Relaxed structures from a DFT study of Ta(HN(CH3)2)(N(CH3)2)4(NH) adsorbed on N-terminated ε-TaN(10-11)

They can include metastable forms and reference structures, such as a clean host or a free molecule. Learned potentials proposed many of the starting structures, and made any amorphous part.

A slab (C10H32N90Ta85), relaxed in rev-vdW-DF2 with the first 98 atoms held:
217
Lattice="14.9646 0 0 -5.2147 13.088 0 0 0 30" pbc="T T F"
N 11.251 1.442 6
N 1.955 3.312 6
N 7.623 5.182 6
N -1.673 7.051 6
N 3.996 8.921 6
N 9.664 10.791 6
N 0.368 12.661 6
Ta 7.607 0.112 6.553
Ta 13.276 1.981 6.553
Ta 3.98 3.851 6.553
Ta 9.648 5.721 6.553
Ta 0.352 7.59 6.553
Ta 6.02 9.46 6.553
Ta -3.276 11.33 6.553
N 3.023 0.073 6.961
Ta 1.599 1.541 6.961
N 8.692 1.943 6.961
Ta 7.267 3.411 6.961
N -0.604 3.812 6.961
Ta -2.029 5.281 6.961
N 5.064 5.682 6.961
Ta 3.64 7.15 6.961
N 10.732 7.552 6.961
Ta 9.308 9.02 6.961
N 1.436 9.422 6.961
Ta 0.012 10.89 6.961
N 7.105 11.291 6.961
Ta 5.68 12.76 6.961
Ta 4.886 1.101 7.369
Ta 10.555 2.971 7.369
Ta 1.259 4.841 7.369
Ta 6.927 6.711 7.369
Ta -2.369 8.58 7.369
Ta 3.3 10.45 7.369
Ta 8.968 12.32 7.369
N -0.182 1.239 7.922
N 5.487 3.109 7.922
N 11.155 4.979 7.922
N 1.859 6.848 7.922
N 7.527 8.718 7.922
N -1.769 10.588 7.922
N 3.9 12.457 7.922
N 6.716 0.673 8.447
N 12.385 2.542 8.447
N 3.089 4.412 8.447
N 8.757 6.282 8.447
N -0.539 8.151 8.447
N 5.129 10.021 8.447
N -4.167 11.891 8.447
Ta 8.741 1.212 9
Ta -0.555 3.081 9
Ta 5.113 4.951 9
Ta 10.782 6.821 9
Ta 1.486 8.69 9
Ta 7.154 10.56 9
Ta -2.142 12.43 9
Ta 12.029 0.772 9.408
N 4.157 1.173 9.408
Ta 2.733 2.641 9.408
N 9.826 3.043 9.408
Ta 8.401 4.511 9.408
N 0.529 4.912 9.408
Ta -0.895 6.381 9.408
N 6.198 6.782 9.408
Ta 4.773 8.251 9.408
N -3.098 8.652 9.408
Ta 10.442 10.12 9.408
N 2.57 10.521 9.408
Ta 1.146 11.99 9.408
N 8.239 12.391 9.408
Ta 0.352 0.332 9.816
Ta 6.02 2.201 9.816
Ta 11.689 4.071 9.816
Ta 2.393 5.941 9.816
Ta 8.061 7.811 9.816
Ta -1.235 9.68 9.816
Ta 4.433 11.55 9.816
N 10.248 0.469 10.369
N 0.952 2.339 10.369
N 6.62 4.209 10.369
N 12.289 6.078 10.369
N 2.993 7.948 10.369
N 8.661 9.818 10.369
N -0.635 11.688 10.369
N 7.85 1.772 10.894
N -1.446 3.642 10.894
N 4.223 5.512 10.894
N 9.891 7.382 10.894
N 0.595 9.251 10.894
N 6.263 11.121 10.894
N -3.033 12.991 10.894
Ta 4.206 0.442 11.447
Ta 9.875 2.312 11.447
Ta 0.579 4.181 11.447
Ta 6.247 6.051 11.447
Ta -3.049 7.921 11.447
Ta 2.619 9.79 11.447
Ta 8.288 11.66 11.447
Ta 3.877 3.729 11.841
N 10.956 4.133 11.845
N 14.591 0.398 11.858
Ta 13.177 1.868 11.852
N 5.303 2.264 11.851
Ta 9.546 5.615 11.867
N 1.675 6.008 11.861
Ta 0.258 7.475 11.85
N 7.332 7.872 11.864
Ta 5.923 9.344 11.856
N -1.965 9.741 11.855
Ta -3.379 11.212 11.853
N 3.71 11.607 11.853
Ta 2.298 13.081 11.852
Ta 1.483 1.429 12.263
Ta 7.172 3.31 12.274
Ta 12.825 5.165 12.266
Ta 3.531 7.046 12.276
Ta 9.186 8.909 12.276
Ta -0.102 10.774 12.266
Ta 5.565 12.65 12.259
N 11.387 1.577 12.788
N 2.088 3.442 12.793
N 7.764 5.326 12.829
N -1.531 7.181 12.788
N 4.137 9.043 12.798
N 9.793 10.933 12.788
N 0.506 12.785 12.792
N 3.297 0.957 13.332
N -0.321 4.697 13.335
N 11.01 8.435 13.346
N 1.713 10.305 13.336
N 7.381 12.196 13.313
N 8.983 2.83 13.419
N 5.349 6.546 13.386
Ta 5.368 1.588 13.914
Ta 11.071 3.461 13.908
Ta 1.744 5.344 13.932
Ta -1.885 9.074 13.926
Ta 3.8 10.925 13.924
Ta 9.463 12.822 13.934
Ta 7.436 7.18 13.954
Ta 8.556 0.991 14.248
Ta 4.899 4.719 14.204
Ta 10.62 6.628 14.248
Ta 6.987 10.421 14.244
N 0.755 1.552 14.321
Ta -0.737 2.906 14.278
N 6.405 3.392 14.258
N 12.114 5.274 14.319
N 2.81 7.167 14.33
Ta 1.306 8.518 14.278
N 8.457 9.032 14.322
N -0.826 10.893 14.323
Ta -2.32 12.248 14.267
N 4.859 12.752 14.318
Ta 11.95 0.734 14.589
Ta 2.648 2.602 14.589
Ta -0.966 6.351 14.59
Ta 10.362 10.09 14.617
Ta 1.066 11.95 14.591
Ta 8.254 4.463 14.714
Ta 4.69 8.185 14.656
N 5.249 10.064 15.108
N 6.802 0.695 15.155
N 12.459 2.572 15.163
N 3.165 4.431 15.161
N -0.452 8.177 15.168
N -4.067 11.927 15.154
N 8.881 6.35 15.284
N 6.33 7.381 15.887
H 5.914 6.427 15.974
H 9.473 3.678 16.183
H 11.578 7.12 16.444
H 11.093 9.256 16.386
H 6.332 2.798 16.657
H 5.435 4.322 16.762
N 7.546 4.558 16.803
H 9.353 9.887 16.869
C 6.331 3.793 17.128
C 8.741 3.768 17.097
C 10.212 9.244 17.137
H 4.194 5.967 17.181
Ta 7.941 7.038 17.318
H 5.504 9.106 17.285
H 8.518 2.726 17.376
C 10.996 7.041 17.404
N 9.811 7.881 17.358
H 6.437 10.594 17.454
H 10.749 5.987 17.573
H 9.415 4.237 17.828
H 4.097 7.626 17.842
C 6.211 9.621 17.933
H 10.711 9.716 18.008
C 4.311 6.576 18.088
N 7.429 8.847 18.136
H 6.193 3.628 18.215
H 11.711 7.37 18.185
N 5.673 6.466 18.651
H 5.844 5.469 18.799
H 3.549 6.237 18.815
H 5.728 9.854 18.902
H 8.306 10.601 18.948
N 8.597 6.133 19.091
H 7.363 4.392 19.208
C 8.147 9.536 19.207
H 9.116 9.088 19.423
H 10.097 7.56 19.627
C 8.088 4.958 19.789
H 5.3 8.125 19.894
H 8.913 4.261 20.037
C 9.579 6.691 20.029
C 5.696 7.108 19.983
H 7.548 9.527 20.14
H 10.339 5.927 20.285
H 6.723 7.168 20.355
H 5.067 6.556 20.704
H 7.622 5.228 20.758
H 9.095 6.983 20.983

A slab (C10H32N90Ta85), relaxed in rev-vdW-DF2 with the first 98 atoms held:
217
Lattice="14.9646 0 0 -5.2147 13.088 0 0 0 30" pbc="T T F"
N 11.251 1.442 6
N 1.955 3.312 6
N 7.623 5.182 6
N -1.673 7.051 6
N 3.996 8.921 6
N 9.664 10.791 6
N 0.368 12.661 6
Ta 7.607 0.112 6.553
Ta 13.276 1.981 6.553
Ta 3.98 3.851 6.553
Ta 9.648 5.721 6.553
Ta 0.352 7.59 6.553
Ta 6.02 9.46 6.553
Ta -3.276 11.33 6.553
N 3.023 0.073 6.961
Ta 1.599 1.541 6.961
N 8.692 1.943 6.961
Ta 7.267 3.411 6.961
N -0.604 3.812 6.961
Ta -2.029 5.281 6.961
N 5.064 5.682 6.961
Ta 3.64 7.15 6.961
N 10.732 7.552 6.961
Ta 9.308 9.02 6.961
N 1.436 9.422 6.961
Ta 0.012 10.89 6.961
N 7.105 11.291 6.961
Ta 5.68 12.76 6.961
Ta 4.886 1.101 7.369
Ta 10.555 2.971 7.369
Ta 1.259 4.841 7.369
Ta 6.927 6.711 7.369
Ta -2.369 8.58 7.369
Ta 3.3 10.45 7.369
Ta 8.968 12.32 7.369
N -0.182 1.239 7.922
N 5.487 3.109 7.922
N 11.155 4.979 7.922
N 1.859 6.848 7.922
N 7.527 8.718 7.922
N -1.769 10.588 7.922
N 3.9 12.457 7.922
N 6.716 0.673 8.447
N 12.385 2.542 8.447
N 3.089 4.412 8.447
N 8.757 6.282 8.447
N -0.539 8.151 8.447
N 5.129 10.021 8.447
N -4.167 11.891 8.447
Ta 8.741 1.212 9
Ta -0.555 3.081 9
Ta 5.113 4.951 9
Ta 10.782 6.821 9
Ta 1.486 8.69 9
Ta 7.154 10.56 9
Ta -2.142 12.43 9
Ta 12.029 0.772 9.408
N 4.157 1.173 9.408
Ta 2.733 2.641 9.408
N 9.826 3.043 9.408
Ta 8.401 4.511 9.408
N 0.529 4.912 9.408
Ta -0.895 6.381 9.408
N 6.198 6.782 9.408
Ta 4.773 8.251 9.408
N -3.098 8.652 9.408
Ta 10.442 10.12 9.408
N 2.57 10.521 9.408
Ta 1.146 11.99 9.408
N 8.239 12.391 9.408
Ta 0.352 0.332 9.816
Ta 6.02 2.201 9.816
Ta 11.689 4.071 9.816
Ta 2.393 5.941 9.816
Ta 8.061 7.811 9.816
Ta -1.235 9.68 9.816
Ta 4.433 11.55 9.816
N 10.248 0.469 10.369
N 0.952 2.339 10.369
N 6.62 4.209 10.369
N 12.289 6.078 10.369
N 2.993 7.948 10.369
N 8.661 9.818 10.369
N -0.635 11.688 10.369
N 7.85 1.772 10.894
N -1.446 3.642 10.894
N 4.223 5.512 10.894
N 9.891 7.382 10.894
N 0.595 9.251 10.894
N 6.263 11.121 10.894
N -3.033 12.991 10.894
Ta 4.206 0.442 11.447
Ta 9.875 2.312 11.447
Ta 0.579 4.181 11.447
Ta 6.247 6.051 11.447
Ta -3.049 7.921 11.447
Ta 2.619 9.79 11.447
Ta 8.288 11.66 11.447
Ta 13.174 1.867 11.846
Ta 5.924 9.345 11.849
Ta 2.297 13.083 11.844
N 14.597 0.405 11.861
N 5.28 2.263 11.867
Ta 3.871 3.734 11.864
N 10.962 4.134 11.859
Ta 9.549 5.604 11.851
N 1.667 6.002 11.853
Ta 0.254 7.472 11.852
N 7.336 7.873 11.855
N -1.959 9.745 11.854
Ta -3.375 11.216 11.85
N 3.71 11.609 11.856
Ta 1.5 1.449 12.294
Ta 7.145 3.294 12.271
Ta 12.821 5.17 12.265
Ta 3.522 7.045 12.261
Ta 9.192 8.906 12.264
Ta -0.093 10.78 12.261
Ta 5.568 12.643 12.264
N 11.388 1.573 12.794
N 2.089 3.431 12.825
N 7.763 5.316 12.793
N -1.534 7.184 12.791
N 4.139 9.053 12.79
N 9.797 10.92 12.791
N 0.519 12.798 12.81
N 8.969 2.836 13.331
N -0.331 4.709 13.325
N 5.342 6.588 13.314
N 11.009 8.436 13.333
N 1.718 10.297 13.326
N 7.386 12.175 13.332
N 3.312 0.962 13.455
Ta 11.034 3.471 13.935
Ta 1.75 5.325 13.919
Ta 7.417 7.214 13.932
Ta -1.882 9.074 13.929
Ta 3.792 10.935 13.93
Ta 9.446 12.827 13.922
Ta 5.404 1.561 13.966
Ta 8.595 1.02 14.246
Ta -0.763 2.918 14.248
Ta 4.928 4.807 14.223
Ta -2.337 12.21 14.24
N 0.715 1.559 14.292
N 6.423 3.433 14.323
N 12.097 5.292 14.324
Ta 10.601 6.643 14.273
N 2.808 7.161 14.32
Ta 1.31 8.51 14.276
N 8.466 9.03 14.323
Ta 6.968 10.38 14.272
N -0.828 10.881 14.276
N 4.861 12.746 14.32
Ta 11.951 0.737 14.591
Ta 8.322 4.489 14.596
Ta -0.972 6.353 14.593
Ta 4.7 8.213 14.593
Ta 10.363 10.079 14.584
Ta 1.095 11.904 14.622
Ta 2.582 2.557 14.788
N 6.885 0.656 15.132
N 3.193 4.472 15.125
N -4.096 11.908 15.143
N 12.464 2.565 15.163
N 8.846 6.307 15.164
N -0.454 8.179 15.165
N 5.22 10.038 15.164
N 4.407 2.012 15.87
H 4.917 2.877 16.126
H 0.018 10.923 16.452
H -0.041 1.534 16.782
H 1.165 0.257 16.884
H 6.641 2.812 16.871
H 0.501 3.775 16.87
H -2.33 10.751 16.897
N 1.96 2.239 17.044
H 0.933 12.457 16.986
H 4.052 4.857 17.175
C 0.141 11.724 17.23
C 0.895 1.239 17.289
H 2.092 4.364 17.317
H 7.853 1.702 17.514
C 1.396 3.535 17.479
N -1.126 12.404 17.492
Ta 3.96 1.313 17.805
C 6.956 2.289 17.782
C -2.148 11.389 17.78
H 5.657 4.637 17.918
C 4.586 4.753 18.128
H 0.487 11.156 18.116
H -3.097 11.853 18.072
N 5.921 1.402 18.295
H 0.669 1.152 18.365
H 7.272 3.035 18.54
H 1.05 3.512 18.531
H -1.809 10.718 18.591
H 4.454 5.676 18.721
N 4.095 3.568 18.875
H 7.393 0.105 19.076
H 3.101 3.745 19.053
C 6.49 0.65 19.411
N 3.065 0.907 19.641
H 0.569 13.012 19.822
H 1.78 2.593 19.88
H 5.854 3.497 20.034
H -1.145 12.147 19.98
H 6.805 1.322 20.233
C 4.771 3.521 20.191
C 2.077 1.673 20.389
C -1.843 12.831 20.47
H 1.156 1.081 20.557
H 4.476 2.62 20.738
H -2.762 12.263 20.712
H 4.53 4.418 20.788
H 3.819 0.057 21.435
H 2.458 1.946 21.394

A slab (C10H32N90Ta85), relaxed in rev-vdW-DF2 with the first 98 atoms held:
217
Lattice="14.9646 0 0 -5.2147 13.088 0 0 0 30" pbc="T T F"
N 11.251 1.442 6
N 1.955 3.312 6
N 7.623 5.182 6
N -1.673 7.051 6
N 3.996 8.921 6
N 9.664 10.791 6
N 0.368 12.661 6
Ta 7.607 0.112 6.553
Ta 13.276 1.981 6.553
Ta 3.98 3.851 6.553
Ta 9.648 5.721 6.553
Ta 0.352 7.59 6.553
Ta 6.02 9.46 6.553
Ta -3.276 11.33 6.553
N 3.023 0.073 6.961
Ta 1.599 1.541 6.961
N 8.692 1.943 6.961
Ta 7.267 3.411 6.961
N -0.604 3.812 6.961
Ta -2.029 5.281 6.961
N 5.064 5.682 6.961
Ta 3.64 7.15 6.961
N 10.732 7.552 6.961
Ta 9.308 9.02 6.961
N 1.436 9.422 6.961
Ta 0.012 10.89 6.961
N 7.105 11.291 6.961
Ta 5.68 12.76 6.961
Ta 4.886 1.101 7.369
Ta 10.555 2.971 7.369
Ta 1.259 4.841 7.369
Ta 6.927 6.711 7.369
Ta -2.369 8.58 7.369
Ta 3.3 10.45 7.369
Ta 8.968 12.32 7.369
N -0.182 1.239 7.922
N 5.487 3.109 7.922
N 11.155 4.979 7.922
N 1.859 6.848 7.922
N 7.527 8.718 7.922
N -1.769 10.588 7.922
N 3.9 12.457 7.922
N 6.716 0.673 8.447
N 12.385 2.542 8.447
N 3.089 4.412 8.447
N 8.757 6.282 8.447
N -0.539 8.151 8.447
N 5.129 10.021 8.447
N -4.167 11.891 8.447
Ta 8.741 1.212 9
Ta -0.555 3.081 9
Ta 5.113 4.951 9
Ta 10.782 6.821 9
Ta 1.486 8.69 9
Ta 7.154 10.56 9
Ta -2.142 12.43 9
Ta 12.029 0.772 9.408
N 4.157 1.173 9.408
Ta 2.733 2.641 9.408
N 9.826 3.043 9.408
Ta 8.401 4.511 9.408
N 0.529 4.912 9.408
Ta -0.895 6.381 9.408
N 6.198 6.782 9.408
Ta 4.773 8.251 9.408
N -3.098 8.652 9.408
Ta 10.442 10.12 9.408
N 2.57 10.521 9.408
Ta 1.146 11.99 9.408
N 8.239 12.391 9.408
Ta 0.352 0.332 9.816
Ta 6.02 2.201 9.816
Ta 11.689 4.071 9.816
Ta 2.393 5.941 9.816
Ta 8.061 7.811 9.816
Ta -1.235 9.68 9.816
Ta 4.433 11.55 9.816
N 10.248 0.469 10.369
N 0.952 2.339 10.369
N 6.62 4.209 10.369
N 12.289 6.078 10.369
N 2.993 7.948 10.369
N 8.661 9.818 10.369
N -0.635 11.688 10.369
N 7.85 1.772 10.894
N -1.446 3.642 10.894
N 4.223 5.512 10.894
N 9.891 7.382 10.894
N 0.595 9.251 10.894
N 6.263 11.121 10.894
N -3.033 12.991 10.894
Ta 4.206 0.442 11.447
Ta 9.875 2.312 11.447
Ta 0.579 4.181 11.447
Ta 6.247 6.051 11.447
Ta -3.049 7.921 11.447
Ta 2.619 9.79 11.447
Ta 8.288 11.66 11.447
Ta 3.883 3.735 11.847
N 10.964 4.138 11.845
Ta 9.547 5.604 11.85
Ta 5.928 9.342 11.85
Ta -3.37 11.216 11.848
Ta 2.292 13.086 11.848
N 14.579 0.397 11.863
Ta 13.171 1.867 11.86
N 5.295 2.264 11.857
N 1.667 6 11.854
Ta 0.256 7.472 11.853
N 7.341 7.868 11.854
N -1.956 9.742 11.858
N 3.712 11.62 11.861
Ta 1.481 1.426 12.264
Ta 7.151 3.299 12.262
Ta 12.823 5.174 12.268
Ta 3.527 7.04 12.265
Ta 9.201 8.905 12.263
Ta -0.099 10.777 12.264
Ta 5.575 12.662 12.284
N 11.388 1.573 12.811
N 2.1 3.445 12.791
N 7.759 5.315 12.787
N -1.528 7.183 12.796
N 4.136 9.057 12.792
N 9.811 10.93 12.8
N 0.507 12.793 12.795
N 3.308 0.974 13.33
N 8.968 2.843 13.324
N 5.341 6.572 13.335
N 11.017 8.435 13.321
N 1.718 10.307 13.335
N -0.332 4.668 13.359
N 7.377 12.177 13.422
Ta 5.367 1.6 13.933
Ta 11.057 3.473 13.905
Ta 1.752 5.341 13.925
Ta 7.418 7.208 13.936
Ta -1.868 9.078 13.931
Ta 3.776 10.959 13.926
Ta 9.468 12.786 13.939
Ta 8.532 1.052 14.245
Ta 6.969 10.329 14.237
N 0.785 1.508 14.288
N 6.429 3.416 14.325
Ta 4.935 4.772 14.266
N 12.099 5.315 14.322
Ta 10.592 6.649 14.276
N 2.807 7.166 14.32
Ta 1.308 8.511 14.273
N 8.495 9.002 14.319
N -0.815 10.89 14.321
Ta -2.291 12.26 14.262
N 4.799 12.783 14.298
Ta -0.683 2.907 14.37
Ta 2.631 2.605 14.609
Ta 8.314 4.484 14.586
Ta -0.962 6.348 14.599
Ta 4.698 8.219 14.588
Ta 10.403 10.058 14.592
Ta 1.068 11.957 14.595
Ta 11.841 0.741 14.748
N 12.44 2.621 15.123
N 3.186 4.455 15.146
N 6.798 0.697 15.164
N 8.841 6.297 15.171
N -0.442 8.174 15.164
N 5.213 10.053 15.151
N -4.013 11.893 15.162
N 8.36 13.083 15.84
H 8.386 12.027 15.88
H 1.577 3.507 16.55
H 1.529 1.674 16.631
N -0.366 2.65 16.725
H 9.923 2.746 16.657
H -0.266 4.784 16.663
H 4.99 12.209 16.925
H 9.105 0.501 17.042
N 11.15 1.043 17.017
C 1.074 2.617 16.999
H 13.061 4.102 16.978
H 6.806 11.101 16.966
H -4.259 12.866 17.018
C -0.837 3.966 17.195
H 9.425 10.9 17.267
C 10.075 0.102 17.393
C 10.673 2.395 17.396
H 11.482 3.134 17.389
Ta 13.19 0.808 17.639
H -3.849 10.729 17.824
C 10.153 11.236 18.019
N -4.647 12.702 17.966
H 1.331 2.694 18.068
C 6.933 11.011 18.054
H -0.658 4.136 18.271
H 7.582 10.137 18.25
H 10.208 2.367 18.394
H 5.936 10.773 18.468
H 4.798 13.072 18.491
N 7.476 12.225 18.655
H 1.896 1.011 18.88
H -2.725 12.424 18.864
H 9.793 10.934 19.009
C -3.625 13.054 18.973
N 13.394 1.824 19.404
H 0.441 2.442 19.608
H 11.365 1.285 19.788
H -4.038 12.895 19.98
C 7.648 11.987 20.087
C 12.169 1.908 20.203
C -0.502 2.446 20.158
H 11.805 2.951 20.26
H 8.128 11.007 20.265
H -0.743 3.494 20.422
H 8.264 12.764 20.55
H 6.668 11.952 20.6
H -0.338 1.909 21.116
H 12.352 1.562 21.239

A slab (C10H32N90Ta85), relaxed in rev-vdW-DF2 with the first 98 atoms held:
217
Lattice="14.9646 0 0 -5.2147 13.088 0 0 0 30" pbc="T T F"
N 11.251 1.442 6
N 1.955 3.312 6
N 7.623 5.182 6
N -1.673 7.051 6
N 3.996 8.921 6
N 9.664 10.791 6
N 0.368 12.661 6
Ta 7.607 0.112 6.553
Ta 13.276 1.981 6.553
Ta 3.98 3.851 6.553
Ta 9.648 5.721 6.553
Ta 0.352 7.59 6.553
Ta 6.02 9.46 6.553
Ta -3.276 11.33 6.553
N 3.023 0.073 6.961
Ta 1.599 1.541 6.961
N 8.692 1.943 6.961
Ta 7.267 3.411 6.961
N -0.604 3.812 6.961
Ta -2.029 5.281 6.961
N 5.064 5.682 6.961
Ta 3.64 7.15 6.961
N 10.732 7.552 6.961
Ta 9.308 9.02 6.961
N 1.436 9.422 6.961
Ta 0.012 10.89 6.961
N 7.105 11.291 6.961
Ta 5.68 12.76 6.961
Ta 4.886 1.101 7.369
Ta 10.555 2.971 7.369
Ta 1.259 4.841 7.369
Ta 6.927 6.711 7.369
Ta -2.369 8.58 7.369
Ta 3.3 10.45 7.369
Ta 8.968 12.32 7.369
N -0.182 1.239 7.922
N 5.487 3.109 7.922
N 11.155 4.979 7.922
N 1.859 6.848 7.922
N 7.527 8.718 7.922
N -1.769 10.588 7.922
N 3.9 12.457 7.922
N 6.716 0.673 8.447
N 12.385 2.542 8.447
N 3.089 4.412 8.447
N 8.757 6.282 8.447
N -0.539 8.151 8.447
N 5.129 10.021 8.447
N -4.167 11.891 8.447
Ta 8.741 1.212 9
Ta -0.555 3.081 9
Ta 5.113 4.951 9
Ta 10.782 6.821 9
Ta 1.486 8.69 9
Ta 7.154 10.56 9
Ta -2.142 12.43 9
Ta 12.029 0.772 9.408
N 4.157 1.173 9.408
Ta 2.733 2.641 9.408
N 9.826 3.043 9.408
Ta 8.401 4.511 9.408
N 0.529 4.912 9.408
Ta -0.895 6.381 9.408
N 6.198 6.782 9.408
Ta 4.773 8.251 9.408
N -3.098 8.652 9.408
Ta 10.442 10.12 9.408
N 2.57 10.521 9.408
Ta 1.146 11.99 9.408
N 8.239 12.391 9.408
Ta 0.352 0.332 9.816
Ta 6.02 2.201 9.816
Ta 11.689 4.071 9.816
Ta 2.393 5.941 9.816
Ta 8.061 7.811 9.816
Ta -1.235 9.68 9.816
Ta 4.433 11.55 9.816
N 10.248 0.469 10.369
N 0.952 2.339 10.369
N 6.62 4.209 10.369
N 12.289 6.078 10.369
N 2.993 7.948 10.369
N 8.661 9.818 10.369
N -0.635 11.688 10.369
N 7.85 1.772 10.894
N -1.446 3.642 10.894
N 4.223 5.512 10.894
N 9.891 7.382 10.894
N 0.595 9.251 10.894
N 6.263 11.121 10.894
N -3.033 12.991 10.894
Ta 4.206 0.442 11.447
Ta 9.875 2.312 11.447
Ta 0.579 4.181 11.447
Ta 6.247 6.051 11.447
Ta -3.049 7.921 11.447
Ta 2.619 9.79 11.447
Ta 8.288 11.66 11.447
Ta 0.258 7.474 11.85
Ta 5.925 9.341 11.847
Ta -3.37 11.215 11.849
Ta 2.293 13.087 11.849
N 14.579 0.392 11.864
Ta 13.169 1.865 11.859
N 5.291 2.266 11.859
Ta 3.877 3.735 11.852
N 10.964 4.135 11.851
Ta 9.548 5.604 11.853
N 1.668 6.001 11.857
N 7.34 7.867 11.854
N -1.956 9.741 11.856
N 3.715 11.623 11.864
Ta 1.477 1.422 12.266
Ta 7.15 3.299 12.266
Ta 12.821 5.178 12.261
Ta 3.524 7.036 12.265
Ta 9.202 8.907 12.265
Ta -0.098 10.777 12.264
Ta 5.581 12.668 12.291
N 11.387 1.571 12.826
N 2.091 3.442 12.799
N 7.76 5.313 12.792
N -1.528 7.186 12.79
N 4.131 9.052 12.791
N 9.814 10.931 12.805
N 0.507 12.795 12.794
N 3.301 0.971 13.332
N 8.967 2.84 13.325
N -0.328 4.713 13.319
N 5.339 6.566 13.338
N 11.017 8.432 13.322
N 1.72 10.308 13.334
N 7.38 12.169 13.416
Ta 5.363 1.601 13.936
Ta 11.057 3.468 13.91
Ta 1.745 5.34 13.936
Ta 7.421 7.205 13.935
Ta -1.872 9.075 13.929
Ta 3.777 10.965 13.927
Ta 9.466 12.778 13.948
Ta -0.717 2.922 14.232
Ta 6.958 10.319 14.22
Ta 8.536 1.053 14.257
N 0.747 1.525 14.297
N 6.424 3.421 14.324
Ta 4.923 4.769 14.275
N 12.102 5.303 14.319
Ta 10.6 6.646 14.278
N 2.801 7.16 14.323
Ta 1.305 8.512 14.272
N 8.493 9.003 14.317
N -0.808 10.887 14.321
Ta -2.286 12.253 14.256
N 4.814 12.793 14.312
Ta 2.619 2.605 14.615
Ta 8.324 4.478 14.592
Ta -0.969 6.35 14.592
Ta 4.693 8.212 14.584
Ta 10.411 10.05 14.599
Ta 1.07 11.96 14.594
Ta 11.884 0.719 14.789
N 12.516 2.613 15.104
N 5.199 10.046 15.137
N 6.796 0.7 15.165
N 3.169 4.435 15.161
N 8.843 6.298 15.166
N -0.446 8.174 15.162
N -4.005 11.896 15.164
H 8.301 11.879 15.794
N 8.316 12.93 15.861
H 1.334 2.822 16.659
H 1.476 1.041 16.889
H 9.244 10.462 16.916
H 6.634 10.918 16.853
H 5.005 12.179 16.929
H 9.23 0.556 17.008
H 10.036 2.631 16.971
N 11.312 0.936 17.088
H -4.369 12.419 17.061
H -0.691 3.97 17.184
H 11.729 3.02 17.276
C 10.147 0.076 17.401
C 1.114 1.964 17.358
C 10.94 2.304 17.522
H -4.02 10.192 17.481
N -0.305 1.941 17.651
C 9.97 10.657 17.729
Ta 13.297 0.357 17.873
C 6.743 10.645 17.911
N 10.131 12.111 17.941
H 7.304 9.69 17.958
C -0.68 3.296 18.066
H 1.729 2.186 18.256
H 5.718 10.435 18.276
H 13.29 3.319 18.524
H 4.797 13.036 18.489
H 10.72 2.324 18.603
H 9.578 10.173 18.63
N 7.382 11.698 18.683
H 0.046 3.72 18.788
H -2.958 11.792 18.92
C -3.917 12.315 19.083
H 1.497 0.292 19.227
N 13.145 1.091 19.802
H 8.104 10.221 20.036
C 7.59 11.203 20.038
H -4.383 11.918 19.995
H 11.159 0.392 20.069
H 0.13 1.86 20.078
H 6.62 11.037 20.545
C 11.922 0.982 20.591
C 14.15 1.749 20.62
H 8.183 11.905 20.634
H 11.503 1.986 20.797
H 13.82 2.75 20.961
H 14.347 1.152 21.535
H 12.112 0.509 21.574
